Relaxed structures from a DFT study of one Fe atom on free-standing monolayer 1H-TaS2 with O in place of one S of the upper face

They can include metastable forms and reference structures, such as a clean host or a free molecule. Learned potentials proposed many of the starting structures, and made any amorphous part.

A slab (FeOS31Ta16, net moment 2 μB), relaxed in rev-vdW-DF2:
49
Lattice="13.3021 0 0 -6.6511 11.52 0 0 0 17" pbc="T T F"
S 6.634 11.514 6.65
S 3.314 0.014 6.801
S 6.642 0.001 6.806
S 1.667 2.873 6.785
S 4.966 2.882 6.801
S 8.307 2.887 6.825
S 11.61 2.896 6.792
S -0.003 5.772 6.827
S 3.322 5.757 6.802
S 6.64 5.763 6.839
S 9.958 5.75 6.818
S -1.656 8.643 6.81
S 1.66 8.648 6.831
S 4.982 8.64 6.85
S 8.306 8.621 6.79
S 3.313 11.518 6.872
Ta 1.597 0.939 8.319
Ta 11.706 0.954 8.31
Ta 0.005 3.807 8.349
Ta 6.669 9.658 8.307
Ta 4.995 0.984 8.373
Ta 8.248 0.981 8.386
Ta 3.322 3.838 8.374
Ta 6.617 3.808 8.39
Ta 9.979 3.829 8.389
Ta -1.693 6.724 8.376
Ta 1.696 6.725 8.386
Ta 4.953 6.688 8.385
Ta 8.318 6.735 8.388
Ta -3.342 9.603 8.35
Ta 0.005 9.62 8.385
Ta 3.31 9.569 8.419
O 0.056 0.028 9.416
S 3.264 0.01 9.9
S -1.638 2.84 9.928
S 1.639 2.833 9.917
S -0.01 5.747 9.913
S 6.645 5.754 9.936
S -5.018 8.695 9.925
S -1.68 8.651 9.931
S 6.615 0 9.959
S 9.922 0.061 10.004
S 4.951 2.874 9.957
S 8.301 2.896 9.952
S 3.307 5.736 9.963
S 9.965 5.755 9.956
S 1.643 8.638 9.971
S 5.018 8.576 10.022
Fe 5.261 10.736 10.35

A slab (FeOS31Ta16, net moment 2 μB), relaxed in rev-vdW-DF2:
49
Lattice="13.3021 0 0 -6.6511 11.52 0 0 0 17" pbc="T T F"
S 0 0.039 6.425
S 3.326 0.033 6.611
S 6.651 0.027 6.637
S 9.963 0.035 6.619
S 1.686 2.872 6.628
S 3.343 5.748 6.634
S -0.01 5.767 6.644
S 9.964 5.752 6.636
S -4.965 8.599 6.607
S -1.65 8.632 6.615
S 1.644 8.635 6.638
S 4.959 8.59 6.582
S 4.99 2.883 6.699
S 8.304 2.878 6.68
S 11.614 2.881 6.658
S 6.643 5.755 6.658
Ta 6.63 9.667 7.982
Ta 1.595 0.912 8.13
Ta 11.712 0.889 8.139
Ta -3.302 9.631 8.149
Ta 3.342 9.624 8.145
Ta 4.99 0.928 8.226
Ta 8.305 0.95 8.228
Ta 0.029 3.83 8.188
Ta 3.299 3.86 8.232
Ta 9.959 3.863 8.233
Ta -1.695 6.724 8.198
Ta 1.697 6.691 8.197
Ta 4.987 6.71 8.214
Ta 8.31 6.686 8.213
Ta -0.018 9.633 8.191
Ta 6.666 3.858 8.256
O 6.659 11.492 9.223
S 10.041 -0.001 9.742
S 11.66 2.813 9.729
S -0.011 5.761 9.75
S -5.027 8.723 9.719
S -1.675 8.654 9.748
S 1.669 8.656 9.723
S 5.018 8.714 9.745
S -3.406 11.518 9.745
S 1.636 2.801 9.753
S 4.972 2.866 9.781
S 8.322 2.861 9.801
S -3.328 5.774 9.8
S 3.33 5.77 9.801
S 6.643 5.792 9.803
S -0.001 11.518 9.798
Fe 6.652 10.06 10.575

A slab (FeOS31Ta16, net moment 2 μB), relaxed in rev-vdW-DF2:
49
Lattice="13.3021 0 0 -6.6511 11.52 0 0 0 17" pbc="T T F"
Fe 1.693 0.985 6.367
S 6.552 11.46 7.147
S 1.687 2.947 7.424
S 11.609 2.875 7.427
S 8.294 8.619 7.426
S -3.265 11.511 7.421
S 6.658 0.012 7.464
S 9.964 0.021 7.468
S 4.992 2.885 7.469
S 8.314 2.894 7.502
S 0 5.778 7.459
S 3.342 5.766 7.463
S 6.66 5.759 7.496
S 9.955 5.756 7.456
S -1.656 8.634 7.463
S 1.657 8.64 7.458
S 5.002 8.622 7.467
Ta 1.562 0.901 9.002
Ta 5.018 0.991 9.043
Ta 8.301 0.957 9.05
Ta 11.721 0.952 8.971
Ta -0.047 3.826 8.993
Ta 3.368 3.86 9.047
Ta 10.005 3.86 9.04
Ta -1.688 6.697 9.021
Ta 1.689 6.714 9.025
Ta 8.331 6.737 9.041
Ta -3.37 9.573 8.996
Ta 0.005 9.618 9.025
Ta 3.337 9.6 9.011
Ta 6.686 9.668 8.973
Ta 6.635 3.836 9.065
Ta 4.982 6.708 9.051
O 6.622 11.506 9.929
S 3.273 0.008 10.528
S 1.641 2.836 10.525
S 10.046 0.016 10.56
S 11.658 2.817 10.576
S 4.971 2.871 10.633
S 8.333 2.888 10.602
S 0.003 5.749 10.567
S 3.318 5.765 10.621
S 6.664 5.778 10.609
S 9.972 5.766 10.613
S 1.666 8.646 10.582
S -1.679 8.65 10.565
S 5.035 8.697 10.564
S 8.27 8.692 10.583
S -0.007 11.516 10.616

A slab (FeOS31Ta16, net moment 3 μB), relaxed in rev-vdW-DF2:
49
Lattice="13.3021 0 0 -6.6511 11.52 0 0 0 17" pbc="T T F"
S 6.644 11.509 6.649
S 9.956 0.009 6.797
S 1.665 2.885 6.783
S 4.97 2.877 6.833
S 8.303 2.869 6.793
S 11.609 2.869 6.801
S 3.325 5.746 6.818
S -0.026 5.766 6.819
S 6.629 5.754 6.829
S 9.958 5.754 6.803
S -1.689 8.638 6.821
S 1.632 8.635 6.823
S 4.971 8.61 6.784
S -0.017 11.517 6.803
S 8.299 8.63 6.859
S -3.34 11.515 6.853
Ta 1.585 0.948 8.303
Ta 11.681 0.917 8.323
Ta -0.006 3.808 8.349
Ta 3.339 9.603 8.348
Ta 6.607 9.651 8.304
Ta 5.021 0.959 8.383
Ta 8.288 0.976 8.373
Ta 3.29 3.825 8.388
Ta 6.678 3.814 8.39
Ta 9.932 3.834 8.373
Ta -1.705 6.722 8.383
Ta 1.667 6.696 8.376
Ta 4.973 6.732 8.388
Ta 8.314 6.66 8.383
Ta -3.313 9.582 8.411
Ta -0.04 9.614 8.383
O 13.225 0.03 9.413
S 10.004 0.005 9.904
S 1.611 2.827 9.93
S 11.636 2.829 9.901
S 4.975 2.885 9.94
S -0.022 5.741 9.92
S 6.625 5.746 9.946
S 1.656 8.644 9.915
S 4.994 8.686 9.929
S 3.349 0.051 10.009
S 8.319 2.86 9.964
S 9.971 5.733 9.959
S 3.315 5.751 9.955
S -1.672 8.629 9.972
S 8.269 8.571 10.004
S 0.008 11.516 9.958
Fe -5.297 10.721 10.351

A slab (FeOS31Ta16, net moment 2 μB), relaxed in rev-vdW-DF2:
49
Lattice="13.3021 0 0 -6.6511 11.52 0 0 0 17" pbc="T T F"
S 4.317 8.272 6.502
S 6.33 11.014 6.549
S 9.896 0.046 6.836
S -4.63 8.715 6.789
S -1.601 2.881 7.013
S 8.315 2.975 7.042
S 3.155 5.529 7.017
S -3.277 5.794 7.013
S 6.701 6.087 6.96
S 1.412 8.549 6.987
S 6.587 0.047 7.059
S -0.022 5.717 7.095
S -1.589 8.674 7.106
S 3.231 0.072 7.249
S 4.976 2.876 7.168
S 1.654 2.758 7.334
Ta 6.351 8.782 7.495
Fe -5.385 10.57 8.033
Ta 11.701 0.866 8.332
Ta 3.164 9.576 8.302
Ta 8.295 0.966 8.535
Ta 4.767 6.514 8.48
Ta 10.015 3.899 8.587
Ta 6.637 3.973 8.614
Ta 1.616 6.703 8.639
Ta 8.471 6.789 8.586
Ta -0.017 3.869 8.729
Ta -1.646 6.706 8.663
Ta -3.09 9.603 8.711
Ta 0.042 9.701 8.67
Ta 5.065 1.006 8.772
Ta 3.387 3.855 8.794
O 0.189 0.31 9.144
Ta 1.959 1.111 9.146
S 5.045 8.714 9.582
S 7.963 9.016 9.656
S 3.47 11.476 9.921
S 11.646 2.708 10.095
S 8.359 2.924 10.105
S 6.664 5.935 10.088
S 1.756 8.669 10.121
S -3.331 5.787 10.208
S 6.814 0.071 10.25
S 5.136 2.953 10.282
S -0.005 5.796 10.258
S 3.31 5.827 10.272
S -1.571 8.616 10.293
S 1.621 3.058 10.482
S -3.072 11.515 10.498

A slab (FeOS31Ta16, net moment 2 μB), relaxed in rev-vdW-DF2:
49
Lattice="13.3021 0 0 -6.6511 11.52 0 0 0 17" pbc="T T F"
Fe -4.979 10.559 6.604
S 13.111 0.108 6.806
S 3.479 0.108 7.076
S 1.681 2.909 7.115
S 8.294 8.456 7.068
S -1.631 8.623 7.129
S 4.971 8.611 7.115
S 6.683 0.024 7.195
S 9.939 0.043 7.206
S 5.016 2.907 7.228
S 8.316 2.88 7.236
S 11.581 2.891 7.2
S 6.642 5.724 7.234
S 9.971 5.719 7.194
S -0.008 5.765 7.18
S 3.34 5.75 7.17
S 1.653 8.647 7.176
Ta 1.567 0.966 8.603
Ta 6.6 9.677 8.6
Ta 11.713 0.921 8.71
Ta 0.006 3.805 8.709
Ta 3.311 3.842 8.75
Ta -1.695 6.725 8.731
Ta 1.693 6.71 8.729
Ta -3.308 9.583 8.652
Ta -0.016 9.622 8.732
Ta 3.355 9.606 8.711
Ta 5.044 0.975 8.778
Ta 8.291 0.979 8.808
Ta 6.682 3.817 8.824
Ta 9.953 3.848 8.807
Ta 4.975 6.735 8.751
Ta 8.334 6.675 8.777
O -6.611 11.494 9.577
S -5.038 8.727 10.192
S -3.424 11.518 10.187
S 10.045 0.001 10.294
S 1.641 2.806 10.258
S 11.672 2.821 10.298
S 4.951 2.878 10.346
S -0.006 5.75 10.269
S 3.321 5.761 10.321
S 6.636 5.794 10.34
S -1.683 8.653 10.272
S 1.666 8.651 10.276
S 5.043 8.699 10.259
S 8.332 2.872 10.396
S -3.315 5.784 10.357
S -0.017 11.497 10.358

A slab (FeOS31Ta16, net moment 3 μB), relaxed in rev-vdW-DF2:
49
Lattice="13.3021 0 0 -6.6511 11.52 0 0 0 17" pbc="T T F"
S 0.017 0.014 6.615
S 9.963 5.757 6.72
S 6.644 0.02 6.824
S 9.979 0.022 6.805
S 8.306 2.863 6.795
S 11.624 2.857 6.768
S 3.34 5.745 6.822
S 0.01 5.766 6.764
S 6.628 5.765 6.796
S 1.661 8.643 6.808
S 5.008 8.636 6.797
S 8.287 8.641 6.759
S -1.659 8.653 6.76
S 3.323 0.043 6.867
S 1.696 2.857 6.868
S 4.97 2.873 6.917
Ta 11.746 0.921 8.324
Ta -0.037 3.852 8.317
Ta 9.981 3.887 8.327
Ta -1.709 6.696 8.305
Ta 8.348 6.707 8.324
Ta -3.339 9.56 8.315
Ta 3.349 9.603 8.349
Ta 6.673 9.704 8.316
Ta 1.555 0.894 8.37
Ta 5.011 0.924 8.441
Ta 8.308 0.959 8.384
Ta 3.299 3.877 8.44
Ta 6.711 3.872 8.375
Ta 1.667 6.691 8.36
Ta 4.981 6.723 8.382
Ta -0.028 9.612 8.359
O 6.626 11.506 9.36
S 10.037 0.012 9.905
S 11.615 2.844 9.875
S 8.366 2.887 9.925
S -3.323 5.769 9.916
S -0.038 5.778 9.885
S 6.679 5.806 9.922
S -1.674 8.605 9.887
S 1.664 8.646 9.901
S 8.269 8.644 9.876
S 5.031 8.695 9.908
S 1.447 2.906 10.024
S 5.142 2.972 10.043
S 3.319 5.799 9.976
S -3.408 11.325 10.024
S 0.027 11.497 9.976
Fe 3.309 1.914 10.385

A slab (FeOS31Ta16), relaxed in rev-vdW-DF2:
49
Lattice="13.3021 0 0 -6.6511 11.52 0 0 0 17" pbc="T T F"
S 1.119 2.616 6.412
S 6.529 11.359 6.689
S 3.388 0.014 6.885
S 0.034 5.836 6.909
S 6.621 0.052 7.033
S 11.431 2.812 6.953
S 9.948 5.768 7.046
S -1.684 8.624 6.956
S 1.675 8.621 7.026
S 8.296 8.595 7.038
S 3.233 11.507 6.99
S 8.22 2.902 7.114
S 4.977 8.517 7.057
S 6.648 5.749 7.165
S 4.973 2.963 7.363
S 3.355 5.611 7.375
Fe 2.788 3.392 7.516
Ta 1.547 0.863 8.219
Ta -0.054 3.824 8.268
Ta 11.676 0.826 8.468
Ta -1.647 6.724 8.532
Ta -3.321 9.641 8.514
Ta -0.048 9.612 8.524
Ta 6.605 9.664 8.519
Ta 8.293 0.957 8.621
Ta 9.929 3.857 8.621
Ta 1.621 6.751 8.641
Ta 3.371 9.6 8.562
Ta 4.957 0.898 8.663
Ta 8.308 6.704 8.67
Ta 6.739 3.931 8.828
Ta 5.086 6.741 8.788
O 0.054 0.054 9.394
Ta 3.895 4.173 9.548
S 1.751 2.9 9.619
S 3.124 0.064 10.039
S -1.543 2.813 9.985
S 10.033 0.027 10.112
S 0.004 5.642 10.051
S -1.688 8.636 10.092
S -4.988 8.748 10.102
S 1.633 8.719 10.114
S -3.24 5.787 10.168
S 5.046 8.779 10.199
S -0.004 11.456 10.163
S 8.425 2.831 10.266
S 6.752 5.845 10.384
S 5.249 2.625 10.588
S 3.235 6.142 10.565

A slab (FeOS31Ta16), relaxed in rev-vdW-DF2:
49
Lattice="13.3021 0 0 -6.6511 11.52 0 0 0 17" pbc="T T F"
S -2.796 11.329 6.441
S 8.231 8.613 6.833
S 13.227 0.031 6.89
S 4.944 2.949 6.948
S -1.562 8.506 6.871
S 0.164 11.513 6.88
S 10.009 0.011 6.959
S -1.652 2.895 7.031
S 8.328 2.906 7.021
S 0.057 5.669 7.025
S 3.334 5.703 7.021
S 9.96 5.715 6.975
S 6.655 5.762 6.961
S 1.721 8.567 6.953
S 5.007 8.635 6.968
Fe 2.022 0.346 7.45
S 1.688 2.667 7.396
Ta -3.321 9.563 8.231
Ta 5.043 0.938 8.297
Ta 0.055 9.598 8.441
Ta 8.359 0.952 8.543
Ta 6.647 3.861 8.545
Ta -1.659 6.645 8.513
Ta 5.004 6.713 8.538
Ta 8.316 6.741 8.503
Ta 3.341 9.612 8.516
Ta 6.657 9.703 8.477
Ta 11.581 0.987 8.571
Ta 10.019 3.84 8.602
Ta 1.692 6.677 8.573
Ta -0.098 3.832 8.697
Ta 3.383 3.872 8.692
Ta 1.047 1.275 9.468
S 3.188 0.055 9.647
O 6.395 11.421 9.777
S -1.715 8.707 9.932
S 6.59 0 9.992
S -4.943 8.744 9.969
S 5.004 2.767 10.081
S 8.286 2.883 10.108
S 6.68 5.788 10.098
S 9.943 5.805 10.107
S 1.649 8.655 10.064
S 5.043 8.689 10.06
S 3.314 11.489 10.123
S -0.031 5.838 10.162
S 3.377 5.841 10.175
S 11.595 2.834 10.256
S 1.725 3.22 10.559

A slab (FeOS31Ta16, net moment 2 μB), relaxed in rev-vdW-DF2:
49
Lattice="13.3021 0 0 -6.6511 11.52 0 0 0 17" pbc="T T F"
S 6.55 11.449 6.738
S 1.674 3.01 6.814
S -3.189 11.445 6.815
S 6.66 0.016 6.905
S 9.958 0.006 6.868
S 11.654 2.847 6.922
S 8.325 2.869 6.907
S -0.024 5.737 6.887
S 3.359 5.732 6.905
S 6.658 5.748 6.91
S 9.964 5.737 6.893
S -4.993 8.646 6.922
S -1.683 8.607 6.884
S 1.649 8.618 6.915
S 5.002 8.595 6.864
S 4.979 2.856 6.957
Fe 1.673 0.948 7.437
Ta 11.673 0.878 8.426
Ta 1.661 6.637 8.447
Ta -1.675 6.699 8.448
Ta -0.063 9.612 8.447
Ta 3.368 9.601 8.418
Ta 6.614 9.643 8.423
Ta 4.969 0.897 8.491
Ta 8.328 0.953 8.464
Ta 0.044 3.825 8.467
Ta 3.273 3.824 8.489
Ta 6.695 3.842 8.488
Ta 9.964 3.843 8.477
Ta 5.002 6.712 8.463
Ta 8.326 6.681 8.476
Ta -3.302 9.625 8.466
Ta 1.467 0.828 9.587
O 6.434 11.378 9.646
S 11.679 2.795 10.008
S 4.983 2.859 10.024
S 8.335 2.856 10.049
S 9.982 5.748 10.047
S -0.028 5.756 10.013
S 3.35 5.764 10.026
S 6.652 5.764 10.044
S -1.669 8.594 10.016
S 1.665 8.628 9.952
S 5 8.643 10.004
S 8.276 8.694 10.005
S 0.032 11.511 10.029
S 3.347 11.501 10.002
S 1.651 3.084 10.26
S -3.137 11.386 10.262

A slab (FeOS31Ta16, net moment 2 μB), relaxed in rev-vdW-DF2:
49
Lattice="13.3021 0 0 -6.6511 11.52 0 0 0 17" pbc="T T F"
S -0.006 0.012 6.657
S 3.349 0.012 6.788
S 6.643 0.017 6.837
S 9.957 0.009 6.784
S 4.986 2.878 6.829
S 8.304 2.879 6.847
S 0.003 5.75 6.825
S 3.322 5.764 6.815
S 6.649 5.767 6.792
S 9.967 5.766 6.82
S -1.663 8.634 6.834
S 1.66 8.624 6.815
S 4.995 8.636 6.804
S 8.3 8.631 6.787
S -1.663 2.882 6.856
S 1.661 2.883 6.875
Ta 1.629 0.892 8.311
Ta 11.668 0.911 8.308
Ta 6.663 9.652 8.322
Ta 8.345 0.939 8.396
Ta 4.963 0.961 8.395
Ta -0.011 3.873 8.422
Ta 3.371 3.879 8.391
Ta 6.634 3.893 8.395
Ta 9.961 3.87 8.389
Ta -1.656 6.682 8.39
Ta 1.663 6.697 8.391
Ta 5.008 6.699 8.379
Ta 8.28 6.713 8.376
Ta -3.368 9.616 8.352
Ta 0.026 9.603 8.383
Ta 3.337 9.616 8.356
O 6.64 11.453 9.409
S 8.296 2.881 9.939
S 1.68 8.642 9.938
S -1.683 8.652 9.915
S 5.018 8.681 9.906
S 8.279 8.677 9.919
S -3.38 11.511 9.937
S 3.385 11.509 9.94
S 6.642 0.008 9.951
S 1.733 2.884 10.01
S 4.999 2.879 9.958
S 11.563 2.887 10.021
S 0.002 5.77 9.986
S 3.335 5.786 9.961
S 6.65 5.787 9.974
S 9.955 5.789 9.951
Fe -0.002 1.589 10.343

A slab (FeOS31Ta16, net moment 2 μB), relaxed in rev-vdW-DF2:
49
Lattice="13.3021 0 0 -6.6511 11.52 0 0 0 17" pbc="T T F"
S 0.026 0.353 6.699
S -4.658 8.468 6.781
S 4.708 8.467 6.785
S 3.359 0.036 7.121
S 6.673 0.025 7.138
S 9.994 0.039 7.126
S -1.672 2.922 7.137
S 1.721 2.924 7.137
S 5.008 2.892 7.15
S -3.278 5.717 7.136
S 3.327 5.717 7.136
S 6.679 5.765 7.137
S -1.59 8.668 7.127
S 1.638 8.668 7.126
S 8.347 2.894 7.156
S 0.026 5.778 7.185
Ta 6.676 9.62 7.291
Ta 1.624 0.949 8.64
Ta 11.736 0.949 8.644
Ta 4.976 6.763 8.647
Ta 8.38 6.771 8.647
Ta -3.327 9.585 8.631
Ta 3.373 9.586 8.631
Ta 5.047 0.991 8.721
Ta 8.293 0.984 8.723
Ta 0.026 3.815 8.696
Ta 3.366 3.846 8.73
Ta 6.674 3.812 8.723
Ta 10.001 3.849 8.733
Ta -1.693 6.768 8.701
Ta 1.742 6.769 8.701
Ta 0.027 9.63 8.712
Fe 6.677 9.853 9.426
O 0.028 0.186 9.622
S 3.28 0.005 10.207
S 10.069 0.009 10.204
S 0.026 5.777 10.226
S 6.678 5.834 10.202
S -4.946 8.67 10.207
S -1.662 8.691 10.249
S 4.996 8.671 10.2
S 6.672 0.008 10.299
S -1.633 2.841 10.259
S 1.682 2.842 10.254
S 5.007 2.893 10.301
S 8.345 2.894 10.297
S -3.329 5.781 10.269
S 3.377 5.778 10.267
S 1.709 8.69 10.251

A slab (FeOS31Ta16), relaxed in rev-vdW-DF2:
49
Lattice="13.3021 0 0 -6.6511 11.52 0 0 0 17" pbc="T T F"
S 1.613 3.099 6.799
S -3.159 11.354 6.795
S 5.049 2.898 6.903
S 8.364 2.886 7.033
S -0.019 5.795 7.033
S 3.337 5.797 6.974
S 6.688 5.784 7.032
S 9.973 5.753 7.042
S -1.636 8.585 7.028
S 1.659 8.633 7.037
S -6.645 11.514 6.972
S 0.048 11.496 6.966
S 10.008 0.005 7.079
S 11.64 2.833 7.066
S 5.021 8.646 7.073
S 8.286 8.653 7.061
Ta 1.933 1.108 8.015
Ta 5.028 0.997 8.473
Ta 3.405 3.823 8.471
Ta 8.267 0.966 8.585
Ta 6.633 3.82 8.561
Ta -0.026 3.871 8.559
Ta 9.983 3.856 8.623
Ta -1.686 6.689 8.623
Ta 1.692 6.693 8.588
Ta 4.981 6.664 8.587
Ta 8.329 6.707 8.623
Ta -3.294 9.557 8.556
Ta -0.014 9.619 8.584
Ta 3.311 9.57 8.607
Ta 11.681 0.912 8.665
Ta 6.643 9.632 8.658
O 6.207 11.249 9.855
S 3.291 0.021 10.021
S 1.672 2.827 10.018
S 6.601 0.016 10.133
Fe 1.095 0.622 10.14
S 4.977 2.858 10.092
S 8.312 2.88 10.148
S 3.32 5.69 10.13
S -1.639 2.85 10.181
S 0.011 5.745 10.16
S 6.658 5.741 10.151
S 9.974 5.755 10.205
S -1.664 8.639 10.16
S 1.629 8.618 10.152
S 4.968 8.588 10.163
S -4.99 8.666 10.181
S 3.274 11.51 10.158

A slab (FeOS31Ta16, net moment 2 μB), relaxed in rev-vdW-DF2:
49
Lattice="13.3021 0 0 -6.6511 11.52 0 0 0 17" pbc="T T F"
S 6.521 11.466 6.736
S 3.316 5.94 6.915
S 4.96 8.643 6.944
S 0.138 11.455 6.912
S 9.948 -0.001 6.959
S -1.669 2.898 6.995
S 8.285 2.896 7.019
S -0.012 5.758 6.997
S 6.628 5.758 7.037
S 9.961 5.769 7.016
S -4.998 8.667 6.995
S -1.683 8.667 6.979
S 1.664 8.664 6.974
S 3.329 0.156 7.062
S 1.794 2.83 7.054
S 4.893 2.844 7.117
Ta 1.239 0.747 8.476
Ta 11.602 0.927 8.499
Ta 0.027 3.83 8.542
Ta -3.329 9.637 8.546
Ta 3.32 9.607 8.549
Ta 6.568 9.605 8.499
Ta 5.388 0.732 8.6
Ta 8.395 0.997 8.587
Fe 3.327 1.936 8.574
Ta 6.644 3.845 8.61
Ta 9.955 3.858 8.578
Ta 3.305 4.325 8.601
Ta 8.316 6.745 8.581
Ta -1.682 6.759 8.559
Ta 1.596 6.787 8.568
Ta 5.032 6.814 8.589
Ta 0 9.53 8.567
O 6.487 11.438 9.576
S 3.262 0.137 10.043
S 1.741 2.784 10.05
S -1.617 2.837 10.089
S 4.873 2.832 10.084
S -0.017 5.742 10.115
S -3.322 5.779 10.132
S -5.025 8.742 10.093
S -1.695 8.668 10.136
S 1.677 8.671 10.147
S 3.378 11.511 10.136
S 8.314 2.888 10.167
S 6.635 5.785 10.152
S 4.991 8.721 10.151
S 3.307 5.966 10.263
S 0.156 11.435 10.264

A slab (FeOS31Ta16, net moment 3 μB), relaxed in rev-vdW-DF2:
49
Lattice="13.3021 0 0 -6.6511 11.52 0 0 0 17" pbc="T T F"
Fe 3.312 1.926 6.637
S 6.602 11.504 6.889
S 1.481 2.968 7.021
S -3.347 11.338 7.021
S 9.958 0.023 7.14
S 5.135 2.976 7.065
S 3.317 5.791 7.102
S 1.64 8.641 7.144
S 4.991 8.631 7.133
S 0.014 11.512 7.101
S 8.334 2.891 7.186
S 11.561 2.881 7.159
S -0.053 5.792 7.156
S 6.658 5.789 7.188
S 9.944 5.755 7.156
S -1.676 8.597 7.151
S 8.266 8.59 7.152
Ta 1.537 0.895 8.571
Ta 5 0.925 8.644
Ta 3.289 3.88 8.644
Ta 6.651 9.704 8.649
Ta 11.725 0.918 8.656
Ta 8.283 0.957 8.716
Ta -0.07 3.858 8.703
Ta -1.735 6.691 8.743
Ta 1.65 6.692 8.696
Ta 4.959 6.717 8.716
Ta -3.354 9.543 8.701
Ta -0.045 9.614 8.694
Ta 3.33 9.603 8.679
Ta 6.694 3.87 8.756
Ta 9.966 3.893 8.766
Ta 8.337 6.706 8.764
O 13.286 0.004 9.64
S 3.238 0.025 10.15
S 10.014 0.013 10.238
S 1.628 2.808 10.151
S 4.933 2.862 10.185
S 1.65 8.648 10.238
S 5.01 8.69 10.242
S 6.619 0.001 10.262
S 11.639 2.807 10.267
S 8.303 2.857 10.313
S 3.301 5.748 10.262
S -0.01 5.759 10.277
S 6.613 5.783 10.309
S -1.685 8.655 10.28
S 8.241 8.7 10.268
S 9.961 5.768 10.363

A slab (FeOS31Ta16, net moment 2 μB), relaxed in rev-vdW-DF2:
49
Lattice="13.3021 0 0 -6.6511 11.52 0 0 0 17" pbc="T T F"
S 6.373 11.34 6.7
S 1.685 3.229 6.785
S -2.998 11.338 6.781
S 6.726 0 7.135
S 9.95 0.007 7.136
S 5.012 2.872 7.136
S 11.628 2.865 7.126
S 9.98 5.747 7.138
S -0.023 5.787 7.127
S 3.378 5.799 7.136
S 6.664 5.756 7.149
S -1.636 8.582 7.128
S 4.994 8.588 7.137
S 8.314 8.613 7.12
S 8.333 2.864 7.155
S 1.675 8.628 7.184
Ta 1.673 0.948 7.292
Ta 4.991 0.897 8.646
Ta 11.711 0.9 8.644
Ta 0.049 3.824 8.632
Ta 3.296 3.847 8.647
Ta -3.299 9.627 8.632
Ta 6.655 9.658 8.64
Ta 8.333 0.955 8.732
Ta 6.701 3.853 8.723
Ta 9.959 3.864 8.722
Ta 1.675 6.647 8.701
Ta -1.662 6.701 8.712
Ta 5.018 6.702 8.729
Ta 8.33 6.673 8.72
Ta -0.042 9.622 8.7
Ta 3.375 9.61 8.696
Fe 1.472 0.83 9.427
O 6.517 11.422 9.622
S -1.611 2.815 10.205
S 4.952 2.838 10.202
S 1.655 2.877 10.2
S -0.006 5.715 10.25
S -1.691 8.633 10.249
S 1.675 8.629 10.226
S -5.002 8.695 10.207
S -3.316 11.487 10.207
S 6.645 0.013 10.267
S 10.039 0.013 10.259
S 8.331 2.865 10.297
S 3.35 5.725 10.266
S -3.309 5.757 10.298
S 6.664 5.757 10.3
S 5.044 8.662 10.254
